Relaxed structures from a DFT study of interstitial Al at the Lomer edge dislocation in Si (Fd-3m)

They can include metastable forms and reference structures, such as a clean host or a free molecule. Learned potentials proposed many of the starting structures, and made any amorphous part.

The defect in the dipole's cell (AlSi560, charge -3), relaxed in r2SCAN:
561
Lattice="19.118 -19.3038 -1.9265 19.1181 19.3038 1.9234 0 0 15.3992" pbc="T T T"
Si 29.237 -4.521 -0.07
Si 19.227 -17.24 0.002
Si 21.238 -15.862 0
Si 17.429 -15.816 0.009
Si 15.887 -11.691 0.002
Si 19.645 -11.719 0.012
Si 23.464 -11.744 0.011
Si 12.116 -11.582 0.001
Si 25.43 -10.386 0.018
Si 14.038 -10.311 0.001
Si 17.775 -10.327 0.002
Si 21.559 -10.337 0.008
Si 8.276 -6.486 0
Si 12.111 -6.482 0
Si 15.816 -6.316 0.001
Si 19.51 -6.203 0.001
Si 23.359 -6.18 0.003
Si 27.308 -6.029 -0.014
Si 31.243 -5.965 -0.04
Si 10.193 -5.246 0
Si 6.497 -5.033 0
Si 13.891 -5.027 0
Si 17.563 -4.816 -0.001
Si 21.363 -4.807 -0.001
Si 25.233 -4.746 -0.004
Si 33.348 -4.699 -0.031
Si 9.013 -1.247 0
Si 11.393 -1.241 0
Si 5.437 -0.763 0.002
Si 14.97 -0.76 0
Si 1.58 -0.697 0.003
Si 18.815 -0.712 0.001
Si 22.664 -0.681 0.001
Si 35.958 -0.653 0
Si 26.594 -0.577 -0.013
Si 32.073 -0.5 -0.03
Si 18.868 -18.589 1.922
Si 17.609 -14.464 1.924
Si 21.408 -14.495 1.927
Si 19.552 -13.093 1.924
Si 23.402 -13.141 1.929
Si 15.823 -13.008 1.924
Si 10.189 -9.032 1.924
Si 14.041 -9.022 1.924
Si 17.773 -8.989 1.925
Si 21.55 -8.947 1.926
Si 25.437 -8.928 1.926
Si 29.302 -8.889 1.916
Si 8.26 -7.764 1.925
Si 12.118 -7.759 1.924
Si 15.883 -7.631 1.925
Si 19.617 -7.568 1.925
Si 23.459 -7.567 1.927
Si 27.354 -7.465 1.917
Si 10.199 -3.996 1.924
Si 6.592 -3.73 1.925
Si 13.807 -3.722 1.924
Si 17.38 -3.459 1.923
Si 21.189 -3.437 1.923
Si 25.126 -3.346 1.92
Si 33.476 -3.328 1.914
Si 29.292 -3.09 1.891
Si 8.511 -2.482 1.924
Si 11.887 -2.479 1.925
Si 5.001 -2.1 1.924
Si 15.403 -2.096 1.923
Si 19.188 -2.055 1.924
Si 23.032 -2.029 1.923
Si 35.59 -2.009 1.919
Si 27.025 -1.903 1.917
Si 31.591 -1.872 1.888
Si 7.96 1.902 1.926
Si 12.443 1.907 1.925
Si 3.965 2.03 1.927
Si 16.421 2.037 1.925
Si 20.265 2.06 1.926
Si 24.065 2.087 1.923
Si 34.573 2.122 1.935
Si 27.622 2.425 1.905
Si 31.006 2.445 1.914
Si 10.205 3.126 1.926
Si 6.066 3.351 1.926
Si 14.333 3.36 1.926
Si 18.265 3.447 1.926
Si 22.087 3.452 1.925
Si 25.697 3.678 1.916
Si 32.928 3.7 1.92
Si 29.307 3.951 1.914
Si 8.258 7.497 1.928
Si 12.121 7.507 1.926
Si 16.015 7.593 1.923
Si 19.862 7.564 1.925
Si 23.612 7.594 1.921
Si 27.378 7.713 1.921
Si 10.189 8.95 1.926
Si 14.042 8.967 1.921
Si 17.945 8.965 1.925
Si 21.724 8.965 1.923
Si 25.456 8.983 1.923
Si 29.304 8.988 1.923
Si 23.688 12.981 1.925
Si 19.986 13.106 1.925
Si 16.111 13.161 1.917
Si 18.132 14.509 1.918
Si 21.943 14.483 1.923
Si 19.224 -17.244 3.845
Si 21.234 -15.868 3.845
Si 17.427 -15.819 3.837
Si 15.888 -11.691 3.847
Si 19.647 -11.719 3.837
Si 23.476 -11.731 3.845
Si 12.117 -11.583 3.847
Si 25.447 -10.362 3.846
Si 14.038 -10.311 3.847
Si 17.777 -10.327 3.847
Si 21.561 -10.336 3.842
Si 8.276 -6.485 3.849
Si 12.113 -6.481 3.848
Si 15.822 -6.314 3.848
Si 19.522 -6.199 3.847
Si 23.382 -6.168 3.848
Si 27.335 -6.023 3.847
Si 31.261 -6.001 3.847
Si 10.194 -5.245 3.849
Si 6.495 -5.033 3.849
Si 13.895 -5.027 3.849
Si 17.573 -4.816 3.848
Si 21.381 -4.804 3.847
Si 25.268 -4.737 3.847
Si 33.336 -4.718 3.847
Si 29.298 -4.539 3.847
Si 9.011 -1.247 3.848
Si 11.393 -1.24 3.849
Si 5.428 -0.766 3.849
Si 14.976 -0.762 3.848
Si 1.561 -0.704 3.849
Si 18.827 -0.714 3.849
Si 22.685 -0.682 3.847
Si 35.924 -0.661 3.847
Si 26.631 -0.562 3.847
Si 31.982 -0.546 3.847
Si 7.562 0.548 3.849
Si 12.844 0.557 3.849
Si 3.624 0.672 3.849
Si 16.774 0.687 3.848
Si 20.629 0.718 3.848
Si 24.494 0.754 3.848
Si 34.121 0.777 3.846
Si 28.116 1.209 3.847
Si 30.504 1.224 3.848
Si 18.083 4.818 3.849
Si 21.901 4.808 3.849
Si 25.605 4.98 3.848
Si 33.014 5.001 3.848
Si 29.304 5.193 3.847
Si 19.955 6.198 3.85
Si 23.677 6.278 3.848
Si 27.386 6.435 3.848
Si 31.222 6.44 3.847
Si 21.726 10.304 3.849
Si 25.458 10.27 3.849
Si 14.036 10.413 3.84
Si 17.945 10.36 3.848
Si 19.884 11.736 3.848
Si 23.617 11.664 3.849
Si 16.033 11.759 3.844
Si 12.113 11.881 3.827
Si 22.132 15.842 3.848
Si 18.309 15.875 3.847
Si 20.329 17.257 3.847
Si 10.2 4.592 3.85
Si 6.188 4.751 3.851
Si 14.203 4.76 3.85
Si 8.243 6.054 3.852
Si 12.153 6.065 3.851
Si 16.091 6.193 3.85
Si 17.634 -14.436 5.739
Si 18.889 -18.58 5.774
Si 21.415 -14.492 5.763
Si 19.569 -13.076 5.754
Si 23.407 -13.14 5.761
Si 15.828 -13.004 5.771
Si 10.191 -9.032 5.773
Si 14.042 -9.024 5.771
Si 17.775 -8.991 5.77
Si 21.545 -8.955 5.767
Si 25.436 -8.93 5.767
Si 29.301 -8.89 5.778
Si 8.261 -7.764 5.773
Si 12.119 -7.76 5.772
Si 15.884 -7.632 5.771
Si 19.617 -7.57 5.769
Si 23.456 -7.573 5.766
Si 27.352 -7.467 5.776
Si 10.199 -3.997 5.773
Si 6.592 -3.729 5.773
Si 13.807 -3.723 5.773
Si 17.38 -3.46 5.772
Si 21.189 -3.437 5.772
Si 25.126 -3.346 5.774
Si 33.476 -3.329 5.781
Si 29.292 -3.091 5.803
Si 8.511 -2.482 5.773
Si 11.887 -2.479 5.773
Si 5.001 -2.1 5.774
Si 15.403 -2.097 5.772
Si 19.188 -2.055 5.773
Si 23.032 -2.029 5.772
Si 35.589 -2.01 5.775
Si 27.025 -1.903 5.777
Si 31.591 -1.873 5.806
Si 7.96 1.901 5.772
Si 12.443 1.906 5.772
Si 3.964 2.028 5.772
Si 16.421 2.036 5.772
Si 20.265 2.061 5.771
Si 24.065 2.086 5.773
Si 34.571 2.12 5.758
Si 27.622 2.425 5.788
Si 31.005 2.445 5.782
Si 10.206 3.124 5.772
Si 6.067 3.349 5.772
Si 14.334 3.359 5.773
Si 18.265 3.447 5.772
Si 22.087 3.452 5.773
Si 25.697 3.678 5.779
Si 32.928 3.699 5.774
Si 29.307 3.95 5.78
Si 8.264 7.506 5.773
Si 12.121 7.515 5.773
Si 16.012 7.599 5.774
Si 19.86 7.567 5.773
Si 23.612 7.594 5.775
Si 27.378 7.713 5.774
Si 10.193 8.966 5.773
Si 14.04 8.979 5.774
Si 17.943 8.97 5.774
Si 21.724 8.965 5.774
Si 25.456 8.982 5.774
Si 29.305 8.988 5.772
Si 23.685 12.982 5.772
Si 19.981 13.106 5.773
Si 16.109 13.154 5.774
Si 18.121 14.503 5.773
Si 21.936 14.482 5.773
Si 19.254 -17.228 7.692
Si 21.258 -15.855 7.694
Si 17.493 -15.757 7.66
Si 15.892 -11.69 7.695
Si 19.639 -11.729 7.691
Si 23.464 -11.746 7.684
Si 12.122 -11.579 7.698
Si 25.429 -10.387 7.676
Si 14.043 -10.309 7.696
Si 17.778 -10.327 7.695
Si 21.554 -10.344 7.69
Si 8.276 -6.486 7.697
Si 12.112 -6.483 7.697
Si 15.817 -6.318 7.696
Si 19.51 -6.205 7.694
Si 23.358 -6.182 7.689
Si 27.307 -6.031 7.706
Si 31.242 -5.966 7.734
Si 10.194 -5.246 7.697
Si 6.497 -5.033 7.698
Si 13.891 -5.028 7.697
Si 17.563 -4.817 7.696
Si 21.362 -4.808 7.696
Si 25.231 -4.748 7.697
Si 33.347 -4.699 7.725
Si 9.013 -1.248 7.697
Si 11.393 -1.241 7.698
Si 5.437 -0.764 7.697
Si 14.97 -0.761 7.695
Si 1.58 -0.698 7.697
Si 18.815 -0.712 7.695
Si 22.663 -0.681 7.694
Si 35.957 -0.654 7.694
Si 26.594 -0.578 7.709
Si 32.072 -0.5 7.724
Si 7.568 0.55 7.697
Si 12.842 0.558 7.697
Si 3.636 0.676 7.697
Si 16.767 0.688 7.696
Si 20.618 0.719 7.694
Si 24.478 0.753 7.698
Si 34.173 0.805 7.679
Si 28.122 1.171 7.714
Si 30.518 1.206 7.711
Si 10.201 4.591 7.695
Si 6.191 4.751 7.694
Si 14.204 4.76 7.697
Si 18.084 4.818 7.697
Si 21.902 4.81 7.696
Si 25.61 4.979 7.707
Si 33.017 5.006 7.697
Si 29.312 5.197 7.706
Si 8.245 6.054 7.694
Si 12.154 6.065 7.695
Si 16.091 6.193 7.697
Si 19.955 6.198 7.697
Si 23.679 6.276 7.702
Si 27.39 6.435 7.702
Si 31.227 6.447 7.697
Si 21.724 10.307 7.697
Si 25.457 10.273 7.696
Si 14.036 10.413 7.707
Si 17.945 10.36 7.7
Si 19.883 11.737 7.698
Si 23.616 11.666 7.696
Si 16.033 11.758 7.704
Si 12.112 11.88 7.719
Si 22.131 15.842 7.698
Si 18.309 15.874 7.7
Si 20.328 17.257 7.699
Si 29.236 -4.524 7.762
Si 34.669 2.214 9.547
Si 18.941 -18.57 9.623
Si 17.624 -14.451 9.623
Si 21.419 -14.488 9.622
Si 19.563 -13.085 9.622
Si 23.411 -13.133 9.619
Si 15.834 -13 9.623
Si 10.19 -9.031 9.623
Si 14.041 -9.024 9.622
Si 17.769 -8.994 9.621
Si 21.533 -8.962 9.616
Si 25.398 -8.976 9.594
Si 29.286 -8.912 9.621
Si 8.261 -7.763 9.623
Si 12.119 -7.76 9.622
Si 15.88 -7.632 9.622
Si 19.609 -7.572 9.619
Si 23.44 -7.583 9.613
Si 27.302 -7.546 9.585
Si 10.201 -3.999 9.623
Si 6.606 -3.732 9.623
Si 13.798 -3.726 9.622
Si 17.346 -3.464 9.621
Si 21.109 -3.448 9.622
Si 24.939 -3.38 9.623
Si 33.677 -3.322 9.648
Si 8.519 -2.482 9.623
Si 11.883 -2.48 9.622
Si 5.026 -2.098 9.625
Si 15.383 -2.095 9.621
Si 19.141 -2.056 9.623
Si 22.923 -2.035 9.621
Si 26.773 -1.961 9.641
Si 35.706 -2.004 9.627
Si 7.967 1.903 9.621
Si 12.443 1.907 9.622
Si 3.981 2.034 9.62
Si 16.419 2.038 9.621
Si 20.265 2.061 9.62
Si 24.061 2.093 9.62
Si 27.648 2.41 9.64
Si 31.023 2.436 9.634
Si 10.208 3.127 9.621
Si 6.076 3.353 9.62
Si 14.333 3.36 9.622
Si 18.265 3.447 9.621
Si 22.086 3.457 9.621
Si 25.713 3.665 9.633
Si 32.945 3.703 9.623
Si 29.324 3.946 9.635
Si 8.258 7.496 9.62
Si 12.12 7.506 9.621
Si 16.015 7.592 9.624
Si 19.862 7.564 9.622
Si 23.61 7.598 9.623
Si 27.377 7.72 9.622
Si 10.188 8.95 9.621
Si 14.041 8.966 9.626
Si 17.944 8.965 9.623
Si 21.722 8.968 9.622
Si 25.454 8.987 9.622
Si 29.307 8.99 9.621
Si 23.688 12.981 9.621
Si 19.985 13.106 9.623
Si 16.111 13.16 9.631
Si 18.131 14.509 9.63
Si 21.942 14.483 9.624
Si 28.809 -3.234 9.771
Si 32.093 -1.639 9.783
Si 23.469 -11.737 11.548
Si 12.123 -11.578 11.548
Si 25.437 -10.374 11.547
Si 14.043 -10.308 11.549
Si 17.779 -10.325 11.549
Si 21.556 -10.34 11.548
Si 8.275 -6.487 11.549
Si 12.108 -6.484 11.548
Si 15.807 -6.32 11.548
Si 19.489 -6.211 11.547
Si 23.314 -6.201 11.546
Si 27.149 -6.221 11.546
Si 31.19 -5.983 11.547
Si 10.191 -5.246 11.548
Si 6.498 -5.033 11.549
Si 13.885 -5.028 11.548
Si 17.548 -4.817 11.547
Si 21.332 -4.812 11.547
Si 25.172 -4.774 11.546
Si 28.988 -4.794 11.546
Si 33.35 -4.721 11.547
Al 30.276 -2.09 11.545
Si 9.018 -1.248 11.548
Si 11.396 -1.243 11.548
Si 5.456 -0.762 11.549
Si 14.964 -0.76 11.547
Si 1.622 -0.691 11.549
Si 18.802 -0.711 11.548
Si 22.64 -0.679 11.547
Si 26.532 -0.571 11.547
Si 36.031 -0.626 11.546
Si 32.521 -0.218 11.548
Si 7.579 0.553 11.548
Si 12.839 0.559 11.548
Si 3.662 0.683 11.549
Si 16.76 0.69 11.547
Si 20.605 0.72 11.547
Si 24.449 0.765 11.547
Si 28.143 1.119 11.546
Si 30.584 1.147 11.548
Si 34.449 1.051 11.547
Si 10.2 4.59 11.547
Si 6.19 4.75 11.547
Si 14.203 4.758 11.548
Si 18.085 4.816 11.548
Si 21.902 4.81 11.548
Si 25.608 4.985 11.547
Si 33.028 5.008 11.547
Si 29.313 5.21 11.547
Si 8.242 6.052 11.546
Si 12.153 6.062 11.547
Si 16.093 6.189 11.548
Si 19.956 6.198 11.548
Si 23.677 6.28 11.547
Si 27.388 6.442 11.547
Si 31.235 6.449 11.547
Si 21.724 10.307 11.547
Si 25.457 10.274 11.547
Si 17.947 10.355 11.547
Si 16.033 11.748 11.549
Si 19.883 11.736 11.547
Si 23.616 11.667 11.547
Si 22.169 15.84 11.548
Si 19.254 -17.227 11.554
Si 21.257 -15.854 11.55
Si 17.494 -15.756 11.586
Si 15.893 -11.689 11.55
Si 19.641 -11.727 11.551
Si 14.033 10.405 11.552
Si 12.101 11.86 11.558
Si 18.395 15.878 11.553
Si 20.386 17.265 11.551
Si 28.808 -3.232 13.319
Si 32.092 -1.64 13.311
Si 33.677 -3.322 13.446
Si 18.89 -18.578 13.473
Si 21.418 -14.488 13.478
Si 17.637 -14.433 13.507
Si 19.572 -13.072 13.49
Si 23.41 -13.133 13.477
Si 15.829 -13.003 13.476
Si 10.19 -9.032 13.474
Si 14.04 -9.024 13.475
Si 17.769 -8.993 13.476
Si 21.533 -8.961 13.478
Si 25.399 -8.975 13.498
Si 29.287 -8.911 13.472
Si 8.261 -7.764 13.474
Si 12.117 -7.76 13.474
Si 15.879 -7.632 13.475
Si 19.608 -7.571 13.476
Si 23.44 -7.583 13.48
Si 27.302 -7.545 13.507
Si 10.201 -3.999 13.474
Si 6.606 -3.732 13.474
Si 13.797 -3.726 13.474
Si 17.346 -3.463 13.473
Si 21.109 -3.447 13.472
Si 24.94 -3.379 13.469
Si 8.519 -2.481 13.473
Si 11.883 -2.479 13.475
Si 5.026 -2.097 13.474
Si 15.383 -2.094 13.473
Si 19.141 -2.055 13.473
Si 22.923 -2.035 13.472
Si 26.773 -1.96 13.454
Si 35.706 -2.003 13.466
Si 7.967 1.904 13.475
Si 12.443 1.906 13.474
Si 3.98 2.034 13.478
Si 16.42 2.037 13.474
Si 20.266 2.061 13.475
Si 24.062 2.093 13.475
Si 34.67 2.215 13.547
Si 27.648 2.41 13.453
Si 31.023 2.437 13.461
Si 10.207 3.127 13.474
Si 6.075 3.353 13.475
Si 14.332 3.36 13.474
Si 18.265 3.446 13.474
Si 22.086 3.457 13.475
Si 25.714 3.665 13.461
Si 32.945 3.704 13.471
Si 29.324 3.946 13.459
Si 8.255 7.494 13.474
Si 12.119 7.505 13.474
Si 16.016 7.59 13.473
Si 19.862 7.565 13.473
Si 23.61 7.599 13.471
Si 27.377 7.72 13.472
Si 10.183 8.945 13.474
Si 14.042 8.962 13.473
Si 17.944 8.965 13.474
Si 21.722 8.969 13.472
Si 25.454 8.988 13.472
Si 29.308 8.99 13.471
Si 23.689 12.98 13.473
Si 16.112 13.144 13.473
Si 19.988 13.104 13.474
Si 18.137 14.507 13.473
Si 21.946 14.485 13.473
Si 7.568 0.551 15.4
Si 12.841 0.558 15.4
Si 3.637 0.678 15.401
Si 16.767 0.689 15.399
Si 20.618 0.719 15.402
Si 24.478 0.753 15.397
Si 34.174 0.806 15.414
Si 28.122 1.172 15.379
Si 30.518 1.207 15.384
Si 10.199 4.59 15.4
Si 6.19 4.75 15.401
Si 14.203 4.758 15.399
Si 18.085 4.816 15.399
Si 21.902 4.81 15.4
Si 25.61 4.979 15.387
Si 33.018 5.008 15.397
Si 29.312 5.198 15.387
Si 8.242 6.052 15.401
Si 12.153 6.062 15.4
Si 16.093 6.189 15.399
Si 19.956 6.198 15.399
Si 23.68 6.277 15.393
Si 27.39 6.436 15.392
Si 31.227 6.448 15.396
Si 21.725 10.306 15.399
Si 25.457 10.273 15.398
Si 14.034 10.405 15.394
Si 17.947 10.355 15.4
Si 16.033 11.749 15.398
Si 19.883 11.736 15.399
Si 23.616 11.666 15.398
Si 12.101 11.861 15.388
Si 22.169 15.84 15.399
Si 18.396 15.878 15.394
Si 20.387 17.266 15.395
